Relaxed point defects in Cs2Cd3Te4 (Ibam)

Each is one defect in a periodic cell, named by the atoms that it adds and removes. Nearby atoms may have rearranged, and its site needn't be the most stable one. Unless it was free, the lattice is the bulk crystal's, which may come from another functional.

One Te vacancy (Cd18Cs12Te23, charge +2), relaxed in r2SCAN+rVV10:
53
Lattice="0 13.1246 0 10.0734 6.5623 -7.7468 -10.0734 6.5623 -7.7468" pbc="T T T"
Te 1.838 11.427 -13.436
Te -1.743 14.923 -13.421
Te -1.447 21.383 -13.398
Cd 0.068 10.19 -11.669
Cd 3.352 13.054 -11.715
Cd -3.296 13.171 -11.672
Cd -3.394 16.731 -11.721
Cd -3.288 22.727 -11.653
Cd 3.33 22.682 -11.706
Cd -0.24 15.664 -11.285
Cd -0.404 19.939 -11.32
Cd 3.575 16.375 -11.23
Te 4.816 11.402 -9.974
Te -1.736 11.482 -9.982
Te -4.8 14.874 -9.976
Te -5.089 21.382 -9.959
Te 1.542 21.363 -9.958
Te -1.497 17.852 -9.928
Te 5.187 18.075 -9.874
Te 1.847 14.704 -9.831
Cs -8.512 8.089 -7.945
Cs -5.033 11.564 -7.928
Cs 8.143 11.555 -7.924
Cs -8.227 14.786 -7.897
Cs -4.892 18.092 -7.773
Cs 8.54 18.11 -7.784
Cs 4.886 8.193 -7.715
Cs 1.546 11.469 -7.667
Cs 5.195 14.751 -7.651
Cs 1.804 18.1 -7.673
Cs -1.808 8.189 -7.646
Cs -1.556 14.708 -7.537
Te -5.344 8.427 -5.605
Te -1.832 11.417 -5.579
Te 4.877 11.446 -5.644
Te -4.938 14.796 -5.628
Te -1.533 4.883 -5.536
Te 5.221 4.88 -5.538
Te 1.528 8.235 -5.536
Te 1.852 14.881 -5.523
Cd -3.406 3.553 -3.915
Cd -3.343 9.608 -3.914
Cd 3.386 9.561 -3.91
Cd 0.014 10.13 -3.886
Cd -3.374 13.144 -3.936
Cd 3.404 13.143 -3.898
Cd 3.385 3.592 -3.817
Cd -0.001 6.561 -3.816
Cd -0.005 16.148 -3.838
Te -1.57 8.308 -2.194
Te 1.872 11.422 -2.235
Te -1.886 14.83 -2.21
Te 1.528 4.856 -2.085

One Te vacancy (Cd18Cs12Te23, charge -2), loosely relaxed in r2SCAN+rVV10:
53
Lattice="0 13.1246 0 10.0734 6.5623 -7.7468 -10.0734 6.5623 -7.7468" pbc="T T T"
Te 1.819 11.406 -13.264
Te -1.552 21.289 -13.323
Te -1.734 14.997 -13.189
Cd 3.226 17.376 -12.52
Cd 0.422 16.647 -11.857
Cd 0.002 9.974 -11.659
Cd -3.291 13.161 -11.681
Cd -0.205 19.286 -11.653
Cd 3.373 13.286 -11.623
Cd -3.368 22.622 -11.646
Cd 3.361 22.662 -11.622
Cd -3.23 16.757 -11.451
Te 1.506 21.215 -10.076
Te -1.806 11.37 -10.008
Te 1.712 14.83 -10.016
Te 5.148 17.938 -9.952
Te 4.838 11.401 -9.922
Te -4.901 14.734 -9.92
Te -5.21 21.356 -9.941
Te -1.916 18.208 -9.533
Cs -4.974 11.443 -7.853
Cs -1.526 14.773 -7.864
Cs 1.728 18.026 -7.94
Cs 1.539 11.498 -7.836
Cs 5.064 14.755 -7.84
Cs 4.921 8.123 -7.733
Cs -1.708 8.27 -7.663
Cs 8.2 11.535 -7.73
Cs -5.113 17.924 -7.687
Cs 8.499 18.115 -7.676
Cs -8.251 14.687 -7.648
Cs -8.385 8.22 -7.519
Te -4.932 7.965 -5.659
Te -1.818 11.477 -5.557
Te -1.45 4.828 -5.451
Te 5.165 4.846 -5.537
Te 1.543 8.217 -5.519
Te 4.927 11.374 -5.523
Te -4.822 14.792 -5.525
Te 1.842 14.851 -5.548
Cd 3.397 9.535 -3.853
Cd -3.526 9.562 -3.904
Cd -0.037 10.114 -3.888
Cd 3.36 13.087 -3.902
Cd -3.348 3.559 -3.824
Cd 3.348 3.566 -3.794
Cd -3.339 13.093 -3.759
Cd 0.038 16.112 -3.794
Cd 0.009 6.56 -3.746
Te -1.569 8.316 -2.17
Te 1.809 11.401 -2.186
Te -1.792 14.834 -2.095
Te 1.547 4.854 -2.011

One Te vacancy (Cd18Cs12Te23, charge +1, atomic moments summing to 0.4 μB), relaxed in r2SCAN+rVV10:
53
Lattice="0 13.1246 0 10.0734 6.5623 -7.7468 -10.0734 6.5623 -7.7468" pbc="T T T"
Te 1.836 11.446 -13.376
Te -1.442 21.334 -13.384
Te -1.625 14.95 -13.3
Cd 0.072 10.142 -11.66
Cd -3.309 16.707 -11.678
Cd -3.283 22.687 -11.659
Cd 3.362 22.693 -11.719
Cd 3.304 13.135 -11.602
Cd -3.204 13.183 -11.648
Cd 3.067 16.659 -11.603
Cd 0.188 16.134 -11.499
Cd -0.311 19.856 -11.347
Te -1.748 11.4 -9.959
Te 4.842 11.384 -9.972
Te -4.796 14.856 -9.971
Te 5.004 17.995 -10.012
Te 1.591 21.346 -9.971
Te -5.106 21.385 -9.96
Te -1.495 17.89 -9.859
Te 1.823 14.672 -9.73
Cs -8.512 8.108 -7.863
Cs -5.048 11.538 -7.869
Cs 8.157 11.526 -7.893
Cs -8.236 14.792 -7.872
Cs 8.5 18.109 -7.784
Cs 4.933 8.153 -7.724
Cs 1.554 11.434 -7.651
Cs -1.526 14.672 -7.653
Cs 5.165 14.757 -7.734
Cs -4.912 18.105 -7.746
Cs 1.818 18.077 -7.707
Cs -1.827 8.164 -7.64
Te -5.379 8.384 -5.576
Te -1.869 11.402 -5.561
Te 4.921 11.424 -5.601
Te -4.901 14.806 -5.649
Te -1.513 4.849 -5.533
Te 5.27 4.891 -5.534
Te 1.528 8.223 -5.523
Te 1.877 14.889 -5.512
Cd -3.387 3.53 -3.911
Cd -3.475 9.585 -3.885
Cd 3.4 9.553 -3.902
Cd -0.018 10.121 -3.884
Cd -3.437 13.104 -3.9
Cd 3.411 13.132 -3.894
Cd 3.402 3.615 -3.824
Cd -0.019 6.554 -3.81
Cd 0.001 16.111 -3.822
Te -1.607 8.302 -2.206
Te 1.855 11.419 -2.235
Te -1.883 14.788 -2.202
Te 1.525 4.854 -2.083

One Te vacancy (Cd18Cs12Te23, charge -1, atomic moments summing to 0.5 μB), relaxed in r2SCAN+rVV10:
53
Lattice="0 13.1246 0 10.0734 6.5623 -7.7468 -10.0734 6.5623 -7.7468" pbc="T T T"
Te 1.827 11.425 -13.281
Te -1.495 21.272 -13.326
Te -1.692 14.988 -13.214
Cd 3.09 17.038 -12.106
Cd 0.026 9.993 -11.653
Cd -3.239 13.172 -11.652
Cd 0.3 16.548 -11.747
Cd 0.006 19.332 -11.722
Cd -3.328 22.622 -11.664
Cd 3.302 13.256 -11.587
Cd 3.372 22.679 -11.641
Cd -3.276 16.746 -11.511
Te 1.552 21.223 -10.066
Te -1.796 11.359 -9.984
Te 5.054 17.958 -10.042
Te 4.85 11.424 -9.946
Te -4.88 14.772 -9.94
Te 1.72 14.814 -9.905
Te -5.181 21.39 -9.939
Te -1.691 18.072 -9.673
Cs -5.053 11.484 -7.764
Cs 1.548 11.471 -7.804
Cs 8.184 11.541 -7.768
Cs -1.529 14.717 -7.805
Cs 5.082 14.766 -7.812
Cs 1.779 18.048 -7.819
Cs 4.914 8.148 -7.734
Cs -1.78 8.183 -7.711
Cs -8.251 14.751 -7.723
Cs -4.962 18.046 -7.712
Cs 8.493 18.094 -7.696
Cs -8.481 8.174 -7.636
Te -5.141 8.17 -5.626
Te -1.822 11.443 -5.559
Te -4.848 14.826 -5.588
Te -1.476 4.834 -5.484
Te 5.22 4.874 -5.54
Te 1.523 8.231 -5.534
Te 4.914 11.401 -5.53
Te 1.85 14.87 -5.52
Cd 3.385 9.538 -3.87
Cd -3.468 9.566 -3.9
Cd -0.015 10.125 -3.875
Cd 3.37 13.115 -3.878
Cd -3.363 3.556 -3.849
Cd 3.373 3.606 -3.813
Cd -0.004 6.562 -3.78
Cd -3.377 13.106 -3.838
Cd 0.017 16.107 -3.79
Te -1.58 8.31 -2.18
Te 1.83 11.411 -2.181
Te -1.84 14.808 -2.131
Te 1.531 4.861 -2.04

One Cd vacancy (Cd17Cs12Te24, charge -2), loosely relaxed in r2SCAN+rVV10:
53
Lattice="0 13.1246 0 10.0734 6.5623 -7.7468 -10.0734 6.5623 -7.7468" pbc="T T T"
Te 1.628 18.175 -13.427
Te 1.872 11.406 -13.261
Te -1.875 14.833 -13.345
Te -1.534 21.367 -13.302
Cd -3.37 13.141 -11.722
Cd -0.001 10.068 -11.626
Cd -3.091 16.661 -11.598
Cd 3.082 16.654 -11.649
Cd -0.007 19.503 -11.62
Cd -3.398 22.645 -11.638
Cd 3.395 22.643 -11.608
Cd 3.379 13.139 -11.522
Te -1.87 11.398 -9.981
Te 5.121 17.966 -10.007
Te 4.957 11.362 -9.908
Te -4.872 14.789 -9.925
Te 1.871 14.818 -9.9
Te -5.263 21.427 -9.907
Te 1.529 21.367 -9.944
Te -1.637 18.164 -9.813
Cs -1.479 14.782 -7.994
Cs 1.599 11.524 -7.8
Cs 5.169 14.697 -7.759
Cs -8.257 14.792 -7.772
Cs -4.928 18.094 -7.783
Cs 1.764 18.052 -7.84
Cs 4.9 8.133 -7.734
Cs -1.816 8.231 -7.728
Cs -5.153 11.533 -7.715
Cs 8.302 11.489 -7.666
Cs 8.468 18.089 -7.7
Cs -8.595 8.228 -7.5
Te 5.118 4.806 -5.59
Te -1.491 4.855 -5.578
Te -5.2 8.237 -5.573
Te -1.816 11.447 -5.586
Te 1.801 14.798 -5.585
Te -4.819 14.868 -5.598
Te 1.55 8.286 -5.545
Te 4.95 11.408 -5.497
Cd -3.302 3.547 -3.878
Cd 3.299 3.551 -3.877
Cd 0.002 6.569 -3.871
Cd -3.418 9.573 -3.899
Cd -0.003 10.145 -3.875
Cd -3.373 13.117 -3.873
Cd 3.364 13.12 -3.889
Cd 0 16.094 -3.871
Cd 3.421 9.575 -3.849
Te 1.496 4.852 -2.166
Te -1.554 8.28 -2.201
Te 1.814 11.445 -2.172
Te -1.807 14.788 -2.171

One Cd vacancy (Cd17Cs12Te24, charge -1, atomic moments summing to 0.6 μB), loosely relaxed in r2SCAN+rVV10:
53
Lattice="0 13.1246 0 10.0734 6.5623 -7.7468 -10.0734 6.5623 -7.7468" pbc="T T T"
Te 1.63 18.171 -13.423
Te 1.865 11.409 -13.269
Te -1.529 21.362 -13.306
Te -1.74 14.849 -13.236
Cd -3.36 13.134 -11.708
Cd 3.115 16.659 -11.674
Cd 0 10.071 -11.626
Cd -3.13 16.675 -11.572
Cd -0.011 19.506 -11.62
Cd -3.383 22.636 -11.636
Cd 3.38 22.636 -11.61
Cd 3.378 13.125 -11.543
Te -1.863 11.404 -9.978
Te 1.734 14.819 -10.019
Te 5.092 17.948 -9.988
Te 4.927 11.373 -9.901
Te -4.871 14.795 -9.942
Te -5.255 21.423 -9.921
Te 1.524 21.362 -9.942
Te -1.629 18.154 -9.813
Cs -1.527 14.773 -7.926
Cs 1.576 11.505 -7.78
Cs 5.16 14.7 -7.776
Cs -8.249 14.794 -7.792
Cs -4.926 18.098 -7.772
Cs 1.745 18.069 -7.822
Cs 4.908 8.137 -7.712
Cs -1.825 8.229 -7.714
Cs -5.15 11.534 -7.731
Cs 8.316 11.512 -7.686
Cs 8.499 18.073 -7.719
Cs -8.54 8.216 -7.566
Te -1.494 4.848 -5.56
Te 5.152 4.821 -5.598
Te -5.201 8.243 -5.56
Te -1.824 11.457 -5.569
Te 1.82 14.808 -5.595
Te -4.829 14.863 -5.587
Te 1.548 8.283 -5.549
Te 4.974 11.399 -5.516
Cd -3.32 3.555 -3.871
Cd 3.322 3.562 -3.885
Cd 0.006 6.572 -3.866
Cd -3.403 9.577 -3.893
Cd 3.409 9.582 -3.858
Cd -0.003 10.142 -3.875
Cd -3.405 13.108 -3.863
Cd 3.38 13.116 -3.9
Cd -0.005 16.085 -3.865
Te 1.5 4.838 -2.175
Te -1.55 8.28 -2.194
Te 1.821 11.453 -2.185
Te -1.835 14.787 -2.155

One interstitial Te atom (Cd18Cs12Te25, charge -2), loosely relaxed in r2SCAN+rVV10:
55
Lattice="0 13.1246 0 10.0734 6.5623 -7.7468 -10.0734 6.5623 -7.7468" pbc="T T T"
Te 1.222 17.995 -13.3
Te -1.576 21.411 -13.334
Te 1.847 11.41 -13.163
Te -1.89 14.746 -13.226
Cd 3.474 13.299 -11.769
Cd 3.178 16.724 -11.688
Cd -0.036 10.074 -11.566
Cd -3.414 16.664 -11.586
Cd -0.243 19.641 -11.562
Cd -3.339 22.587 -11.552
Cd -3.419 13.047 -11.541
Cd -0.091 16.095 -11.521
Cd 3.271 22.539 -11.493
Te 5.072 17.896 -9.953
Te -4.949 14.844 -9.92
Te 1.781 14.767 -9.923
Te -5.117 21.254 -9.908
Te 1.315 21.252 -9.864
Te -1.857 11.371 -9.844
Te -1.677 17.923 -9.797
Te 4.63 10.727 -9.462
Cs 8.122 11.525 -7.886
Cs -5.167 11.715 -7.923
Cs -8.869 8.012 -7.783
Cs 5.127 14.615 -7.794
Cs 8.463 18 -7.779
Cs 1.446 11.414 -7.695
Cs -1.579 14.665 -7.681
Cs 1.758 17.999 -7.731
Cs 4.906 7.825 -7.492
Cs -1.951 8.055 -7.504
Cs -8.088 14.703 -7.491
Cs -4.936 18.178 -7.469
Te -5.816 8.751 -6.159
Te 4.871 11.327 -5.579
Te 1.868 14.687 -5.579
Te 5.166 4.713 -5.475
Te 1.48 8.172 -5.55
Te -1.878 11.34 -5.475
Te -4.868 14.841 -5.495
Te -1.387 4.641 -5.449
Cd -3.704 9.491 -4.233
Cd 3.264 9.533 -3.874
Cd 3.432 13.033 -3.855
Cd 3.354 3.374 -3.807
Cd -0.059 10.044 -3.762
Cd -3.453 13.07 -3.814
Cd 0.051 15.909 -3.814
Cd -3.466 3.664 -3.685
Cd 0.05 6.48 -3.721
Te -3.903 6.881 -3.428
Te -1.872 14.718 -2.161
Te 1.566 4.663 -2.104
Te 1.872 11.409 -2.145
Te -0.965 8.286 -1.814

One interstitial Te atom (Cd18Cs12Te25, charge -1, atomic moments summing to 0.6 μB), loosely relaxed in r2SCAN+rVV10:
55
Lattice="0 13.1246 0 10.0734 6.5623 -7.7468 -10.0734 6.5623 -7.7468" pbc="T T T"
Te 1.284 18.005 -13.297
Te -1.576 21.381 -13.289
Te 1.857 11.395 -13.163
Te -1.879 14.735 -13.222
Cd -0.032 10.06 -11.554
Cd -3.401 16.661 -11.579
Cd 3.158 16.741 -11.625
Cd -3.377 22.58 -11.551
Cd -3.416 13.035 -11.539
Cd 3.434 13.082 -11.482
Cd -0.067 16.085 -11.547
Cd -0.185 19.64 -11.542
Cd 3.27 22.495 -11.524
Te -4.935 14.836 -9.913
Te 1.805 14.787 -9.878
Te 5.028 18.005 -9.907
Te -5.172 21.259 -9.891
Te -1.867 11.342 -9.842
Te -1.627 17.913 -9.807
Te 1.373 21.265 -9.834
Te 4.702 10.957 -9.64
Cs -5.179 11.692 -7.934
Cs 5.227 14.611 -7.895
Cs -8.835 7.978 -7.79
Cs 1.474 11.401 -7.686
Cs 8.191 11.438 -7.743
Cs -1.576 14.652 -7.728
Cs 1.747 17.998 -7.657
Cs 8.474 17.991 -7.706
Cs -8.142 14.686 -7.566
Cs 4.857 7.939 -7.508
Cs -1.972 8.061 -7.506
Cs -4.941 18.128 -7.544
Te -5.808 8.722 -6.063
Te 4.868 11.328 -5.572
Te 1.872 14.657 -5.578
Te 5.159 4.746 -5.506
Te 1.435 8.173 -5.519
Te -1.82 11.432 -5.48
Te -4.902 14.812 -5.54
Te -1.399 17.719 -5.433
Cd -3.716 9.838 -4.14
Te -3.858 7.112 -3.954
Cd 3.269 9.509 -3.869
Cd 3.348 3.384 -3.844
Cd 3.39 13.003 -3.833
Cd -3.438 13.131 -3.819
Cd 0.058 15.862 -3.797
Cd -3.41 3.529 -3.726
Cd 0.034 6.436 -3.706
Cd -0.112 9.994 -3.733
Te 1.556 4.64 -2.102
Te 1.828 11.355 -2.136
Te -1.875 14.71 -2.095
Te -1.164 8.197 -1.845

One interstitial Te atom (Cd18Cs12Te25, charge -3, atomic moments summing to 0.5 μB), loosely relaxed in r2SCAN+rVV10:
55
Lattice="0 13.1246 0 10.0734 6.5623 -7.7468 -10.0734 6.5623 -7.7468" pbc="T T T"
Te 1.209 17.982 -13.299
Te -1.6 21.388 -13.348
Te 1.826 11.406 -13.203
Te -1.896 14.746 -13.242
Cd 3.475 13.222 -11.7
Cd 3.197 16.733 -11.686
Cd -0.027 10.061 -11.578
Cd -3.388 16.689 -11.568
Cd -0.249 19.633 -11.56
Cd -3.356 22.578 -11.564
Cd -3.434 13.069 -11.549
Cd -0.087 16.08 -11.529
Cd 3.331 22.59 -11.469
Te -1.877 11.369 -9.871
Te 1.782 14.75 -9.922
Te -4.926 14.851 -9.887
Te 5.085 17.895 -9.933
Te -5.111 21.257 -9.872
Te 1.301 21.254 -9.887
Te -1.642 17.902 -9.777
Te 4.358 10.833 -9.304
Cs 8.07 11.505 -7.964
Cs -5.177 11.691 -7.937
Cs 5.148 14.564 -7.91
Cs -8.849 8.025 -7.8
Cs 1.876 18.005 -7.79
Cs 8.462 17.996 -7.758
Cs 1.272 11.465 -7.606
Cs -1.603 14.658 -7.643
Cs 4.925 7.827 -7.518
Cs -1.929 8.05 -7.482
Cs -8.103 14.685 -7.501
Cs -4.843 18.181 -7.323
Te -5.821 8.75 -6.122
Te 1.544 8.227 -5.556
Te 4.918 11.358 -5.563
Te -1.177 17.818 -5.641
Te 5.145 4.724 -5.468
Te -1.903 11.338 -5.463
Te 1.87 14.69 -5.539
Te -4.961 14.752 -5.527
Cd -3.645 9.422 -4.127
Cd 3.313 9.563 -3.858
Cd 3.33 3.374 -3.78
Cd 0.059 6.488 -3.795
Cd -0.021 10.08 -3.778
Cd 3.45 13.041 -3.845
Cd -3.47 13.098 -3.819
Cd -0.035 15.967 -3.834
Cd -3.515 3.716 -3.646
Te -3.833 6.696 -3.591
Te 1.545 4.692 -2.095
Te 1.899 11.419 -2.123
Te -1.865 14.685 -2.133
Te -1.032 8.287 -1.898

One interstitial Cs atom (Cd18Cs13Te24, charge +1), loosely relaxed in r2SCAN+rVV10:
55
Lattice="0 13.1246 0 10.0734 6.5623 -7.7468 -10.0734 6.5623 -7.7468" pbc="T T T"
Te -1.682 14.675 -13.371
Te 1.523 18.045 -13.297
Te -1.557 21.38 -13.281
Te 1.773 11.459 -13.135
Cd -3.204 16.445 -11.769
Cd -3.297 13.019 -11.688
Cd 0.098 16.05 -11.691
Cd -0.023 19.693 -11.607
Cd -3.392 22.726 -11.642
Cd -0.062 10.075 -11.521
Cd 3.304 22.623 -11.493
Cd 3.187 13.265 -11.398
Cd 3.244 16.953 -11.38
Te -4.922 14.683 -10.064
Te -1.436 17.848 -9.981
Te -5.344 21.581 -9.989
Te -1.88 11.397 -9.857
Te 4.917 11.399 -9.933
Te 1.464 21.357 -9.832
Te 1.766 14.936 -9.729
Te 5.206 18.034 -9.741
Cs -4.898 18.152 -9.266
Cs -8.445 8.142 -7.695
Cs -1.875 8.137 -7.729
Cs 4.926 8.208 -7.69
Cs 1.542 11.519 -7.697
Cs 8.297 11.495 -7.707
Cs -5.203 11.576 -7.706
Cs -1.649 14.697 -7.712
Cs 5.18 14.669 -7.71
Cs -8.242 14.811 -7.702
Cs 8.575 17.959 -7.699
Cs 1.772 18.148 -7.688
Cs -4.729 5.228 -5.973
Te 5.209 4.857 -5.663
Te 1.815 14.905 -5.65
Te 1.43 8.228 -5.603
Te -1.914 11.392 -5.595
Te 4.921 11.389 -5.458
Te -1.347 4.659 -5.384
Te -5.42 8.567 -5.367
Te -4.883 14.762 -5.401
Cd 3.301 3.745 -3.97
Cd 3.233 13.225 -3.98
Cd 3.276 9.478 -3.944
Cd -0.107 10.06 -3.934
Cd 0.022 6.546 -3.78
Cd -3.32 13.033 -3.775
Cd -3.403 9.626 -3.749
Cd 0.151 15.984 -3.676
Cd -3.177 3.307 -3.599
Te 1.707 11.434 -2.314
Te 1.561 4.881 -2.089
Te -1.567 8.234 -2.145
Te -1.682 14.626 -2.037

One interstitial Cd atom (Cd19Cs12Te24, charge +2), relaxed in r2SCAN+rVV10:
55
Lattice="0 13.1246 0 10.0734 6.5623 -7.7468 -10.0734 6.5623 -7.7468" pbc="T T T"
Te 1.502 18.03 -13.404
Te -1.496 21.356 -13.406
Te 1.753 11.492 -13.273
Te -1.742 14.758 -13.271
Cd 3.351 16.718 -11.773
Cd -3.345 22.663 -11.77
Cd 0 9.872 -11.622
Cd -3.566 13.123 -11.623
Cd 0.003 13.124 -11.62
Cd 3.568 13.131 -11.622
Cd 0.006 16.384 -11.625
Cd 0.001 19.691 -11.631
Cd -3.342 16.711 -11.485
Cd 3.346 22.667 -11.481
Te -1.748 11.488 -9.971
Te 1.748 14.762 -9.971
Te 5.079 17.92 -9.953
Te -5.078 21.45 -9.957
Te 4.874 11.411 -9.873
Te -4.868 14.843 -9.871
Te -1.497 18.03 -9.854
Te 1.5 21.347 -9.85
Cs -8.488 8.179 -7.894
Cs 8.494 18.072 -7.898
Cs 4.905 8.13 -7.752
Cs 8.289 11.485 -7.826
Cs -8.286 14.762 -7.828
Cs -4.9 18.125 -7.759
Cs -1.779 8.204 -7.668
Cs -5.166 11.562 -7.749
Cs 5.172 14.691 -7.745
Cs 1.782 18.046 -7.673
Cs 1.577 11.505 -7.606
Cs -1.575 14.748 -7.607
Te 5.205 4.847 -5.635
Te -5.194 8.282 -5.627
Te 4.997 11.361 -5.551
Te -1.534 4.864 -5.549
Te 1.542 8.267 -5.55
Te -1.872 11.446 -5.544
Te 1.877 14.807 -5.545
Te -4.993 14.895 -5.548
Cd -3.37 3.577 -3.876
Cd 3.372 3.569 -3.885
Cd 0.004 6.564 -3.87
Cd -3.364 9.558 -3.879
Cd 3.374 9.554 -3.875
Cd 0.001 10.143 -3.873
Cd -3.471 13.127 -3.879
Cd 3.468 13.121 -3.878
Cd 0.001 16.107 -3.875
Te 1.547 4.856 -2.203
Te -1.541 8.264 -2.198
Te 1.882 11.433 -2.204
Te -1.887 14.816 -2.21

One interstitial Cd atom (Cd19Cs12Te24, charge +1, atomic moments summing to 0.5 μB), relaxed in r2SCAN+rVV10:
55
Lattice="0 13.1246 0 10.0734 6.5623 -7.7468 -10.0734 6.5623 -7.7468" pbc="T T T"
Te 1.545 18.058 -13.379
Te -1.53 21.348 -13.377
Te 1.877 11.372 -13.252
Te -1.836 14.88 -13.235
Cd 0.006 13.115 -11.696
Cd 3.383 16.74 -11.719
Cd -3.383 22.632 -11.709
Cd 0.021 9.877 -11.615
Cd -3.551 13.131 -11.62
Cd 3.566 13.112 -11.609
Cd -0.012 16.411 -11.607
Cd 0.001 19.695 -11.625
Cd -3.407 16.773 -11.537
Cd 3.421 22.599 -11.536
Te -1.809 11.417 -9.998
Te 1.794 14.824 -10.015
Te 4.908 11.375 -9.874
Te -4.902 14.863 -9.884
Te 5.159 17.964 -9.943
Te -1.567 18.077 -9.867
Te 1.558 21.318 -9.869
Te -5.165 21.404 -9.94
Cs -8.511 8.175 -7.784
Cs -5.151 11.546 -7.77
Cs 8.281 11.501 -7.796
Cs 5.15 14.704 -7.777
Cs -8.275 14.75 -7.801
Cs 8.51 18.084 -7.785
Cs 4.928 8.146 -7.715
Cs -1.79 8.191 -7.702
Cs 1.56 11.506 -7.704
Cs -1.554 14.756 -7.708
Cs -4.922 18.099 -7.735
Cs 1.789 18.066 -7.71
Te 5.181 4.829 -5.615
Te -1.536 4.867 -5.553
Te -5.176 8.286 -5.611
Te 1.539 8.267 -5.556
Te -1.821 11.423 -5.591
Te 4.886 11.429 -5.565
Te -4.88 14.823 -5.574
Te 1.829 14.83 -5.589
Cd -3.34 3.538 -3.866
Cd 3.349 3.551 -3.885
Cd 0.003 6.565 -3.869
Cd -3.345 9.574 -3.888
Cd 3.343 9.586 -3.864
Cd -0.002 10.132 -3.875
Cd -3.352 13.108 -3.883
Cd 3.351 13.138 -3.879
Cd 0.001 16.12 -3.879
Te 1.538 4.855 -2.19
Te -1.539 8.266 -2.188
Te 1.821 11.442 -2.176
Te -1.821 14.802 -2.179

Te in place of one Cs atom (Cd18Cs11Te25, charge +1), relaxed in r2SCAN+rVV10:
54
Lattice="0 13.1246 0 10.0734 6.5623 -7.7468 -10.0734 6.5623 -7.7468" pbc="T T T"
Te 1.854 11.398 -13.375
Te -1.794 14.894 -13.357
Te 1.646 17.957 -13.387
Te -1.518 21.443 -13.416
Cd 3.371 13.083 -11.712
Cd 3.458 16.5 -11.656
Cd -0.228 19.691 -11.677
Cd 3.355 22.646 -11.719
Cd 0.072 10.115 -11.648
Cd -3.281 13.122 -11.629
Cd -3.407 16.679 -11.648
Cd -3.306 22.654 -11.597
Cd -0.028 16.002 -11.516
Te 1.566 21.204 -10.069
Te 5.185 17.983 -9.987
Te -1.748 11.404 -9.943
Te 4.797 11.368 -9.926
Te -4.817 14.783 -9.895
Te 1.88 14.767 -9.927
Te -1.537 17.941 -9.946
Te -5.104 21.341 -9.891
Cs -1.743 8.156 -7.751
Te -9.236 9.731 -7.777
Cs -5.048 11.433 -7.753
Cs -1.525 14.658 -7.753
Cs -8.19 14.756 -7.76
Cs 1.84 18.045 -7.754
Cs -4.954 18.098 -7.764
Cs 4.912 8.117 -7.745
Cs 1.554 11.384 -7.743
Cs 7.86 11.709 -7.744
Cs 5.155 14.751 -7.742
Cs 8.607 18.226 -7.749
Te -1.549 4.823 -5.56
Te -5.1 8.207 -5.619
Te -1.748 11.402 -5.558
Te 4.795 11.381 -5.558
Te -4.81 14.773 -5.59
Te 1.877 14.781 -5.583
Te 5.205 4.857 -5.528
Te 1.572 8.062 -5.412
Cd -0.044 16.006 -4.005
Cd 3.467 3.389 -3.866
Cd -3.408 3.552 -3.851
Cd -3.318 9.525 -3.904
Cd 0.065 10.11 -3.854
Cd -3.277 13.112 -3.863
Cd -0.252 6.57 -3.819
Cd 3.351 9.528 -3.768
Cd 3.36 13.097 -3.786
Te 1.636 4.842 -2.141
Te -1.533 8.321 -2.079
Te 1.838 11.407 -2.128
Te -1.778 14.893 -2.138

Te in place of one Cs atom (Cd18Cs11Te25, charge -1), loosely relaxed in r2SCAN+rVV10:
54
Lattice="0 13.1246 0 10.0734 6.5623 -7.7468 -10.0734 6.5623 -7.7468" pbc="T T T"
Te -1.846 14.837 -13.307
Te -1.438 21.358 -13.315
Te 1.844 11.436 -13.249
Te 1.525 18.019 -13.219
Cd -3.274 22.648 -11.658
Cd 0.01 10.125 -11.575
Cd -3.341 13.089 -11.639
Cd -0.001 16.102 -11.643
Cd -3.364 16.641 -11.588
Cd 3.308 16.578 -11.621
Cd 3.335 22.662 -11.6
Cd 3.333 13.106 -11.531
Cd 0.016 19.673 -11.523
Te -4.918 14.781 -9.951
Te -5.13 21.419 -9.996
Te -1.847 11.403 -9.889
Te 4.856 11.368 -9.867
Te 1.746 14.776 -9.87
Te 5.127 17.821 -9.904
Te -1.564 17.954 -9.862
Te 1.52 21.402 -9.846
Cs 1.796 18.047 -7.758
Cs -5.027 18.137 -7.785
Cs -1.839 8.094 -7.729
Cs 4.857 8.11 -7.69
Cs 1.529 11.539 -7.712
Cs 8.153 11.497 -7.675
Cs -1.626 14.7 -7.727
Cs 5.211 14.653 -7.733
Cs 8.743 18.176 -7.71
Cs -5.214 11.313 -7.577
Cs -8.255 14.809 -7.597
Te 5.388 17.934 -5.732
Te 1.48 8.296 -5.635
Te -1.88 11.352 -5.58
Te -4.933 14.826 -5.605
Te 1.869 14.832 -5.584
Te -5.165 8.16 -5.498
Te 4.88 11.383 -5.544
Te -1.37 4.672 -5.337
Cd 3.51 3.526 -4.058
Cd 0.039 6.573 -3.852
Cd 3.313 9.546 -3.884
Cd -0.017 10.131 -3.871
Cd -3.563 12.972 -3.934
Cd 3.39 13.13 -3.868
Cd -3.4 3.467 -3.801
Cd -3.34 9.444 -3.814
Cd -0.034 15.684 -3.702
Te 2.287 5.495 -2.429
Te 1.835 11.429 -2.214
Te -2.145 14.585 -2.157
Te -1.445 8.244 -2.105
Te 1.143 3.287 -1.269
